Relaxed point defects in Ru2Ge3 (P-4c2)

Each is one defect in a periodic cell, named by the atoms that it adds and removes. Nearby atoms may have rearranged, and its site needn't be the most stable one. Unless it was free, the lattice is the bulk crystal's, which may come from another functional.

One interstitial F atom (FGe48Ru32, net moment 1 μB), relaxed in r2SCAN with the lattice free:
81
Lattice="11.4714 0.0204 0.0183 0.0204 11.5167 0.0149 -5.7311 -5.7565 9.303" pbc="T T T"
Ru 2.88 2.868 0.07
Ru 8.611 2.901 0.179
Ru 2.87 8.65 0.153
Ru 8.597 8.661 0.217
Ge 4.635 0.819 0.411
Ge 1.171 10.614 0.407
Ge 9.997 0.882 0.75
Ge 1.49 4.891 0.78
Ge 4.269 6.634 0.79
Ge 10.003 6.647 0.822
Ge 7.228 10.683 0.792
Ge 7.283 4.901 0.883
Ru -0.008 2.892 1.083
Ru 5.73 2.907 1.32
Ru 0.01 8.622 1.266
Ru 5.744 8.645 1.342
Ge 2.046 1.258 1.726
Ge 3.763 9.868 2.163
Ge 7.71 1.823 2.31
Ge 3.747 3.997 2.302
Ge 1.94 7.566 2.342
Ru -0.014 -0.038 2.415
Ge 9.644 3.962 2.406
Ge 7.7 7.547 2.355
Ge 9.558 9.708 2.365
Ru 5.734 0.032 2.466
Ru 0.008 5.783 2.48
Ru 5.737 5.774 2.498
F 1.186 2.88 2.935
Ru 2.866 0.005 3.616
Ru 8.601 0.012 3.634
Ge 4.672 1.845 3.713
Ru 2.886 5.797 3.693
Ru 8.617 5.767 3.69
Ge 0.936 -1.789 3.772
Ge 6.65 -1.792 3.752
Ge 6.636 3.988 3.839
Ge 4.816 7.595 3.783
Ge -0.919 1.66 3.894
Ge -0.869 7.442 3.942
Ge 0.926 4.335 4.213
Ru -2.866 -2.871 4.783
Ru 2.869 -2.853 4.841
Ru -2.845 2.876 4.786
Ru 2.925 2.932 5.044
Ge 7.03 0.9 5.212
Ge 4.387 -0.847 5.257
Ge 1.424 0.945 5.317
Ge -1.43 -0.865 5.366
Ge 4.343 4.929 5.417
Ge 7.158 6.631 5.382
Ge -1.627 4.946 5.628
Ge 1.643 6.665 5.643
Ru 5.747 -2.865 5.928
Ru 0.012 -2.869 5.967
Ru 0 2.928 6.04
Ru 5.77 2.905 5.988
Ge -3.785 -1.674 6.87
Ge 1.964 -1.627 6.873
Ge -1.966 1.737 6.918
Ge 3.807 1.693 6.924
Ge -1.985 -3.867 6.99
Ge 3.819 -3.902 7.023
Ge -3.769 3.91 7.002
Ru 0.015 0.032 7.077
Ru 5.746 0.02 7.053
Ge 1.994 3.92 7.108
Ru -0.001 5.792 7.229
Ru 5.778 5.771 7.171
Ge -4.839 -3.853 8.284
Ru -2.851 0.007 8.32
Ru -2.83 5.764 8.253
Ru 2.871 5.798 8.312
Ge 0.966 -3.832 8.376
Ru 2.876 0.022 8.374
Ge -0.869 3.881 8.432
Ge 4.771 3.915 8.378
Ge -0.879 -1.679 8.512
Ge 4.8 -1.668 8.468
Ge -4.809 1.702 8.477
Ge 0.936 1.716 8.535
